Relaxed surfaces of SrCaC2O6 (Pmc21)

Miller indices refer to the conventional cell with roughly a = 5.0 Å, b = 8.2 Å, c = 5.9 Å. A slab's termination, or an adsorbate's site, needn't be the most stable one. Unless it was free, the lattice is the bulk crystal's, which may come from another functional.

A (011) slab (12 C, 6 Ca, 36 O and 6 Sr atoms), relaxed in r2SCAN with the first 20 atoms held:
60
Lattice="5.0312 0 0 0 10.0578 0 0 0 28.79" pbc="T T F"
O 1.411 3.591 12.464
O 3.62 3.591 12.464
Sr 0 1.424 12.84
C 2.516 3.084 12.882
O 1.121 9.133 13.352
O 3.91 9.133 13.352
O 2.516 2.048 13.643
Sr 0 5.363 13.622
C 0 8.637 13.757
O 2.516 5.924 14.47
O 0 7.693 14.62
C 2.516 4.871 15.209
Ca 2.516 8.233 15.283
O 0 1.623 15.367
O 1.411 4.313 15.555
O 3.62 4.313 15.555
C 0 0.503 15.985
Ca 2.516 2.079 16.091
O 1.121 10.019 16.326
O 3.91 10.019 16.326
O 1.394 0.13 7.746
O 3.637 0.13 7.746
C 2.516 9.697 8.112
Sr 0 8.076 8.251
O 1.115 5.805 8.678
O 3.916 5.805 8.678
Sr 0 1.868 8.894
O 2.516 8.623 8.86
C 0 5.264 9.006
O 2.516 2.465 9.629
O 0 4.194 9.738
C 2.516 1.442 10.408
Ca 2.516 4.833 10.419
O 0 8.291 10.673
O 1.411 0.898 10.777
O 3.62 0.898 10.777
C 0 7.147 11.264
Ca 2.516 8.701 11.346
O 1.121 6.604 11.587
O 3.91 6.604 11.587
O 1.409 7.052 17.238
O 3.623 7.052 17.238
Sr 0 4.865 17.577
C 2.516 6.525 17.604
O 1.12 2.505 18.093
O 3.912 2.505 18.093
O 2.516 5.416 18.273
C 0 2.013 18.509
Sr 0 8.762 18.581
O 0 1.087 19.388
O 2.516 9.416 19.598
Ca 2.516 1.712 19.934
O 0 5.041 20.143
C 2.516 8.218 20.122
O 1.414 7.607 20.338
O 3.618 7.607 20.338
Ca 2.516 5.439 20.553
C 0 3.878 20.728
O 1.135 3.348 21.002
O 3.896 3.348 21.002

A (110) slab (12 C, 6 Ca, 36 O and 6 Sr atoms), relaxed in r2SCAN:
60
Lattice="5.8642 0 0 0 9.596 0 0 0 26.837" pbc="T T F"
O 5.196 1.272 7.831
Sr 4.356 3.723 7.85
O 3.589 6.205 7.916
Ca 4.43 8.493 8.128
O 2.39 2.394 8.423
O 0.542 4.941 8.398
O 2.516 0.14 8.461
O 0.436 7.186 8.53
C 2.434 1.278 9.046
C 5.34 1.325 9.097
C 0.484 6.022 9.072
C 3.484 6.134 9.188
O 5.374 2.449 9.734
O 5.36 0.229 9.786
O 3.396 4.998 9.794
O 3.558 7.207 9.907
O 2.363 1.305 10.348
O 0.504 5.938 10.376
Ca 1.488 3.632 10.537
Sr 1.45 8.426 10.584
Sr 4.33 1.187 11.98
Ca 4.457 5.934 11.996
O 5.288 8.337 12.134
O 3.406 3.658 12.208
O 0.641 2.291 12.654
O 0.459 4.503 12.738
O 2.446 7.143 12.746
O 2.393 9.376 12.82
C 0.501 3.363 13.339
C 2.422 8.236 13.42
C 5.354 8.318 13.417
C 3.434 3.595 13.497
O 5.325 7.178 14.017
O 3.391 2.455 14.099
O 5.378 9.411 14.091
O 3.574 4.667 14.183
O 0.474 3.3 14.629
O 2.356 8.217 14.703
Ca 1.525 1.024 14.841
Sr 1.398 5.771 14.857
Ca 4.42 3.327 16.3
Sr 4.382 8.128 16.253
O 3.436 1.02 16.461
O 5.295 5.653 16.489
O 0.626 9.347 16.93
O 0.464 1.96 17.043
O 2.442 4.51 17.103
O 2.428 6.729 17.051
C 0.552 0.824 17.649
C 2.408 5.633 17.74
C 3.416 0.936 17.765
C 5.366 5.68 17.791
O 3.368 9.368 18.307
O 3.474 2.017 18.439
O 5.322 4.565 18.414
O 5.449 6.818 18.376
Ca 1.497 8.061 18.709
O 0.657 0.753 18.921
Sr 1.424 3.235 18.987
O 2.264 5.686 19.006

A (102) slab (20 C, 10 Ca, 60 O and 10 Sr atoms), relaxed in r2SCAN with the first 28 atoms held:
100
Lattice="8.1713 0 0 0 11.6465 0 0 0 27.0389" pbc="T T F"
Sr 1.372 0.761 11.621
Sr 6.799 6.584 11.621
O 0.608 4.882 11.739
O 7.563 10.706 11.739
O 3.579 4.618 12.767
O 4.593 10.442 12.767
Ca 5.436 2.888 12.967
Ca 2.736 8.711 12.967
O 7.563 1.497 13.16
O 0.608 7.32 13.16
C 4.217 5.567 13.365
C 3.954 11.391 13.365
O 5.488 5.492 13.495
O 2.684 11.315 13.495
C 0.047 2.429 13.754
O 1.333 2.422 13.766
O 6.838 8.246 13.766
C 8.124 8.253 13.754
O 4.593 0.733 13.896
O 3.579 6.556 13.896
Sr 1.372 5.108 14.154
Sr 6.799 10.931 14.154
O 7.563 3.406 14.272
O 0.608 9.229 14.272
O 4.593 3.142 15.3
O 3.579 8.965 15.3
Ca 2.736 1.412 15.5
Ca 5.436 7.235 15.5
O 4.612 1.67 7.807
O 3.559 7.493 7.807
O 7.434 4.481 8.031
O 0.737 10.304 8.031
Ca 2.771 0.097 8.267
C 3.926 2.649 8.29
Ca 5.401 5.92 8.267
C 4.245 8.473 8.29
O 2.687 2.499 8.541
O 5.485 8.322 8.541
O 4.52 3.763 8.621
C 8.163 5.37 8.603
O 3.651 9.586 8.621
C 0.008 11.193 8.603
O 1.256 5.335 8.693
O 6.915 11.158 8.693
Sr 6.829 2.236 9.035
Sr 1.343 8.059 9.035
O 0.64 0.586 9.106
O 7.531 6.41 9.106
Ca 2.658 4.3 10.331
Ca 5.513 10.124 10.331
O 3.63 0.211 10.371
O 4.541 6.034 10.371
O 0.58 2.96 10.643
O 7.592 8.783 10.643
C 4.266 1.224 10.876
O 5.537 1.2 10.936
O 2.635 7.023 10.936
C 3.905 7.047 10.876
O 6.823 3.943 11.186
C 8.11 3.919 11.212
C 0.061 9.742 11.212
O 1.348 9.766 11.186
O 3.605 2.212 11.37
O 4.566 8.035 11.37
O 0.616 0.047 15.699
O 7.555 5.87 15.699
C 3.944 4.088 15.884
C 4.227 9.911 15.884
O 2.673 3.991 16.032
O 5.498 9.815 16.032
O 6.828 0.944 16.274
C 8.109 0.979 16.261
C 0.062 6.802 16.261
O 1.343 6.767 16.274
O 4.563 5.102 16.385
O 3.608 10.925 16.385
O 0.57 1.99 16.751
Sr 6.768 3.703 16.772
O 7.601 7.813 16.751
Sr 1.403 9.526 16.772
O 3.504 1.55 17.94
Ca 2.721 5.744 17.945
O 4.668 7.373 17.94
Ca 5.45 11.568 17.945
C 4.161 2.576 18.449
O 0.641 4.373 18.388
C 4.01 8.4 18.449
O 7.53 10.196 18.388
O 5.424 2.496 18.471
O 2.747 8.32 18.471
O 6.914 5.47 18.78
O 1.257 11.293 18.78
O 3.483 3.564 18.917
C 0.014 5.41 18.87
O 4.688 9.387 18.917
C 8.157 11.233 18.87
Sr 1.359 2.126 19.046
Sr 6.812 7.95 19.046
O 7.462 0.558 19.34
O 0.71 6.381 19.34

A (001) slab (8 C, 4 Ca, 24 O and 4 Sr atoms), relaxed in r2SCAN with the first 13 atoms held:
40
Lattice="5.0312 0 0 0 8.1713 0 0 0 26.1654" pbc="T T F"
O 0 5.488 10.822
Sr 0 1.372 11.585
Ca 2.516 5.436 11.676
O 1.411 7.563 12.544
O 3.62 7.563 12.544
C 2.516 0.047 12.587
O 2.516 1.333 12.601
C 0 3.954 13.604
O 1.121 4.593 13.564
O 3.91 4.593 13.564
O 0 2.684 13.754
Sr 0 6.799 14.517
Ca 2.516 2.736 14.608
O 0 2.666 7.899
C 0 3.94 7.852
O 1.113 4.602 7.879
O 3.918 4.602 7.879
Sr 0 6.712 8.721
Ca 2.516 2.916 8.767
O 1.407 0.606 9.541
O 3.624 0.606 9.541
O 2.516 6.84 9.629
C 2.516 8.134 9.594
O 1.121 3.574 10.713
O 3.911 3.574 10.713
C 0 4.21 10.721
O 2.516 6.864 15.39
O 1.408 0.628 15.459
O 3.624 0.628 15.459
C 2.516 8.159 15.465
O 1.124 3.502 16.611
O 3.907 3.502 16.611
C 0 4.13 16.586
O 0 5.415 16.595
Ca 2.516 5.543 17.259
Sr 0 1.172 17.579
O 1.41 7.363 18.28
O 3.621 7.363 18.28
C 2.516 8.023 18.377
O 2.516 1.132 18.462
